Relaxed surfaces of PbZnLi2O4 (P2/m)

Miller indices refer to the conventional cell with roughly a = 5.4 Å, b = 3.2 Å, c = 5.1 Å, beta = 109.5°. A slab's termination, or an adsorbate's site, needn't be the most stable one. Unless it was free, the lattice is the bulk crystal's, which may come from another functional.

A (111) slab (10 Li, 20 O, 5 Pb and 5 Zn atoms), relaxed in r2SCAN+rVV10:
40
Lattice="6.1047 0 0 0.1775 6.1967 0 0 0 23.3454" pbc="T T F"
O 5.899 2.862 7.227
Pb 4.735 4.586 7.222
O 3.13 0 7.31
Li 1.278 1.538 7.315
O 3.032 3.167 7.266
O 6.201 6.109 7.292
Zn 4.599 1.398 7.434
Li 1.686 4.961 7.444
Pb 2.968 3.074 9.429
O 4.585 4.578 9.45
O 1.419 1.509 9.458
O 4.392 1.475 9.519
O 1.598 4.694 9.523
Li 6.154 6.035 9.489
Zn 3.15 6.145 9.532
Li 5.948 2.977 9.558
O 2.901 3.055 11.649
Pb 1.355 1.484 11.673
Li 4.408 1.484 11.673
O 6.025 3.045 11.685
Zn 1.444 4.582 11.673
Li 4.496 4.582 11.673
O 2.968 6.12 11.66
O 6.092 6.11 11.696
O 4.423 1.493 13.827
Zn 5.843 3.02 13.814
O 1.29 4.471 13.822
Li 3.044 6.188 13.788
O 1.292 1.459 13.887
Li 2.839 3.13 13.856
O 4.408 4.587 13.895
Pb 6.025 6.091 13.916
Zn 4.216 1.57 15.911
Li 1.203 4.204 15.901
Li 1.433 1.431 16.03
O 5.685 2.968 16.035
O 2.917 0.106 16.119
O 2.792 3.056 16.054
Pb 4.258 4.579 16.123
O 5.961 5.998 16.08

A (100) slab (12 Li, 24 O, 6 Pb and 6 Zn atoms), relaxed in r2SCAN+rVV10 with the first 20 atoms held:
48
Lattice="6.1047 0 0 2.8201 5.4143 0 0 0 29.5603" pbc="T T F"
Li 0.034 0.021 12.257
Zn 3.086 0.021 12.257
Zn 1.444 2.728 12.257
Li 4.496 2.728 12.257
O 2.958 1.795 13.475
O 6.067 1.829 13.516
O 4.424 4.536 13.516
O 7.42 4.502 13.475
Pb 1.533 0.93 14.78
Li 4.585 0.93 14.78
Li 2.943 3.637 14.78
Pb 5.995 3.637 14.78
O 3.104 0.031 16.044
O 1.462 2.738 16.044
O 0.108 0.065 16.085
O 4.57 2.772 16.085
Li 3.032 1.839 17.304
Zn 6.084 1.839 17.304
Zn 4.442 4.546 17.304
Li 7.494 4.546 17.304
Li 5.739 1.629 7.683
Zn 3.914 4.226 7.912
O 4.157 2.419 8.122
O 8.529 5.276 8.121
O 7.104 2.458 8.671
O 5.407 5.132 8.691
Pb 2.784 1.691 9.529
Pb 7.248 4.395 9.529
Li 5.987 1.78 10.206
Li 4.395 4.518 10.408
O 4.406 0.821 10.818
O 2.799 3.55 10.824
O 1.475 0.902 11.136
O 5.944 3.598 11.136
O 1.591 0.957 18.424
O 6.047 3.676 18.424
O 4.765 1.039 18.743
O 3.086 3.724 18.737
Li 1.491 2.756 19.152
Li 3.183 0.079 19.354
Pb 0.282 0.169 20.031
Pb 4.743 2.879 20.031
O 6.584 2.142 20.869
O 4.887 4.816 20.889
O 3.462 1.998 21.439
O 7.833 4.855 21.439
Zn 1.972 3.048 21.648
Li 3.432 0.23 21.878

A (111) slab (16 Li, 32 O, 8 Pb and 8 Zn atoms), relaxed in r2SCAN+rVV10 with the first 18 atoms held:
64
Lattice="6.1047 0 0 0.1775 6.1967 0 0 0 29.9597" pbc="T T F"
O 6.035 3.049 11.726
O 1.316 4.545 13.824
O 1.284 1.464 13.879
O 4.393 1.478 13.931
Li 2.854 3.012 13.877
Zn 5.906 3.012 13.877
O 4.424 4.559 13.876
Li 2.943 6.11 13.877
Pb 5.995 6.11 13.877
O 5.778 2.974 16.029
Li 1.212 1.441 16.082
Zn 4.264 1.441 16.082
O 2.782 2.988 16.081
Li 1.301 4.539 16.082
Pb 4.353 4.539 16.082
O 2.928 6.104 16.135
O 5.924 6.09 16.084
O 4.136 1.404 18.234
O 5.902 2.865 7.229
Pb 4.737 4.588 7.226
O 3.13 0.002 7.322
Li 1.283 1.54 7.32
O 3.034 3.169 7.267
O 6.201 6.112 7.298
Zn 4.6 1.402 7.438
Li 1.683 4.964 7.452
Pb 2.967 3.077 9.43
O 1.417 1.518 9.456
O 4.395 1.483 9.521
O 4.587 4.575 9.453
O 1.595 4.693 9.533
Li 6.152 6.039 9.5
Zn 3.157 6.145 9.539
Li 5.953 2.985 9.557
Pb 1.361 1.485 11.669
Li 4.404 1.493 11.663
O 2.913 3.049 11.655
Zn 1.454 4.583 11.688
Li 4.495 4.554 11.68
O 2.97 6.122 11.653
O 6.078 6.125 11.674
O 1.153 1.403 18.305
Pb 2.705 2.968 18.29
Li 5.767 2.96 18.296
O 1.273 4.527 18.307
O 4.271 4.524 18.286
Zn 2.79 6.066 18.272
Li 5.853 6.095 18.28
Li 4.218 1.468 20.403
O 5.775 2.969 20.439
Zn 1.087 4.504 20.421
O 2.649 5.956 20.427
Pb 1.099 1.375 20.53
O 2.649 2.935 20.503
Li 4.196 4.611 20.46
O 5.761 6.074 20.507
Zn 5.571 3.05 22.522
Li 2.56 5.685 22.507
Li 2.783 2.913 22.639
O 0.936 4.45 22.638
O 1.032 1.284 22.693
O 4.268 1.588 22.731
O 4.147 4.537 22.662
Pb 5.611 6.061 22.733
